Relaxed crystal structures

Mg3Te2S (P42/mmc), relaxed in r2SCAN+rVV10:
{"group": "P4_2/mmc", "cell": {"a": 7.818, "c": 7.112}, "sites": [["S", "2e", 0, 0, 0.25], ["Mg", "2f", 0.5, 0.5, 0.25], ["Mg", "4l", 0.2232, 0, 0.5], ["Te", "4m", 0.2334, 0.5, 0]]}

MgTe (Pm-3n), relaxed in r2SCAN+rVV10:
{"group": "Pm-3n", "cell": {"a": 7.921}, "sites": [["Mg", "6c", 0.25, 0, 0.5], ["Te", "6d", 0.25, 0.5, 0]]}

Mg2Si3Te6S2 (Fmm2), relaxed in r2SCAN+rVV10:
{"group": "Fmm2", "cell": {"a": 8.579, "b": 8.679, "c": 23.778}, "sites": [["Mg", "8b", 0.25, 0.25, 0], ["Te", "8d", 0.2578, 0, 0.0728], ["Si", "4a", 0, 0, 0.1236], ["S", "8c", 0, 0.1883, 0.1818], ["Si", "4a", 0, 0, 0.2405], ["Te", "8d", 0.2272, 0, 0.3066], ["Si", "4a", 0, 0, 0.3739], ["Te", "8c", 0, 0.2549, 0.4261]]}

Mg2SiTe4 (P-42c), relaxed in r2SCAN+rVV10:
{"group": "P-42c", "cell": {"a": 6.456, "c": 13.28}, "sites": [["Si", "2a", 0, 0, 0.25], ["Mg", "2b", 0.5, 0, 0.25], ["Mg", "2e", 0, 0, 0], ["Te", "8n", 0.2202, 0.2353, 0.1398]]}

Mg4Te3S (Amm2), relaxed in r2SCAN+rVV10:
{"group": "Amm2", "cell": {"a": 4.476, "b": 10.854, "c": 10.354}, "sites": [["Mg", "4d", 0, 0.1604, 0], ["S", "2a", 0, 0, 0.1721], ["Te", "2a", 0, 0, 0.792], ["Mg", "2b", 0.5, 0, 0.2861], ["Mg", "2b", 0.5, 0, 0.6437], ["Te", "4e", 0.5, 0.1944, 0.4693]]}

Mg2Si2Te5S (P2), relaxed in r2SCAN+rVV10:
{"group": "P2", "cell": {"a": 5.834, "b": 6.494, "c": 9.092, "beta": 109.81}, "sites": [["Mg", "1a", 0, 0, 0], ["Mg", "1a", 0, 0.5006, 0], ["Te", "2e", 0.3399, 0.2394, 0.2198], ["Te", "2e", 0.8159, 0.7604, 0.1855], ["Si", "2e", 0.1552, -0.0141, 0.3615], ["Te", "1d", 0.5, 0.744, 0.5], ["S", "1b", 0, 0.1741, 0.5]]}

Mg2Si3Te4S4 (I-42m), relaxed in r2SCAN+rVV10:
{"group": "I-42m", "cell": {"a": 6.072, "c": 22.85}, "sites": [["Si", "2a", 0, 0, 0], ["Si", "4e", 0, 0, 0.1207], ["Mg", "4d", 0, 0.5, 0.25], ["S", "8i", 0.1903, 0.1903, 0.0599], ["Te", "8i", 0.2577, 0.2577, 0.8266]]}

Mg2Si3Te6S2 (C2), relaxed in r2SCAN+rVV10:
{"group": "I2", "cell": {"a": 6.113, "b": 6.052, "c": 23.678, "beta": 92}, "sites": [["Si", "2a", 0, 0, 0], ["Si", "4c", -0.0276, 0.0057, 0.1242], ["S", "4c", 0.1535, 0.1973, 0.0653], ["Te", "4c", 0.7382, 0.7788, 0.057], ["Te", "4c", 0.2451, 0.7541, 0.1753], ["Te", "4c", 0.7325, 0.2693, 0.1769], ["Mg", "4c", 0.0036, 0.5103, 0.2502]]}

Mg5Te4S (R3m), relaxed in r2SCAN+rVV10:
{"group": "R3m", "cell": {"a": 4.433, "c": 54.637}, "sites": [["Mg", "3a", 0, 0, 0], ["Te", "3a", 0, 0, 0.051], ["Mg", "3a", 0, 0, 0.4028], ["Te", "3a", 0, 0, 0.4537], ["Mg", "3a", 0, 0, 0.8057], ["Te", "3a", 0, 0, 0.8566], ["Mg", "3a", 0, 0, 0.5421], ["S", "3a", 0, 0, 0.5866], ["Mg", "3a", 0, 0, 0.2639], ["Te", "3a", 0, 0, 0.3148]]}

Mg5Te4S (P21), relaxed in r2SCAN+rVV10:
{"group": "P2_1", "cell": {"a": 7.695, "b": 7.219, "c": 11.745, "beta": 109.03}, "sites": [["S", "2a", 0.9296, 0.375, 0.2008], ["Te", "2a", 0.5271, 0.3731, 0.3924], ["Te", "2a", 0.1277, 0.3734, 0.5976], ["Te", "2a", 0.7514, 0.3726, 0.8105], ["Te", "2a", 0.3311, 0.3745, -0.0011], ["Mg", "2a", 0.9268, 0.0337, 0.2015], ["Mg", "2a", 0.5249, 0.988, 0.3954], ["Mg", "2a", 0.1321, 0.9878, 0.6181], ["Mg", "2a", 0.7693, 0.9861, 0.8037], ["Mg", "2a", 0.3132, 0.9881, 0.9802]]}

Mg5Te4S (P21/m), relaxed in r2SCAN+rVV10:
{"group": "P2_1/m", "cell": {"a": 7.072, "b": 6.718, "c": 10.849, "beta": 109.07}, "sites": [["S", "2e", 0.9372, 0.25, 0.1998], ["Te", "2e", 0.5404, 0.25, 0.4018], ["Te", "2e", 0.1245, 0.25, 0.5959], ["Te", "2e", 0.7283, 0.25, 0.8077], ["Te", "2e", 0.3338, 0.25, 0], ["Mg", "2a", 0, 0, 0], ["Mg", "4f", 0.6397, 0.0146, 0.2049], ["Mg", "4f", 0.1852, 0.0118, 0.3767]]}
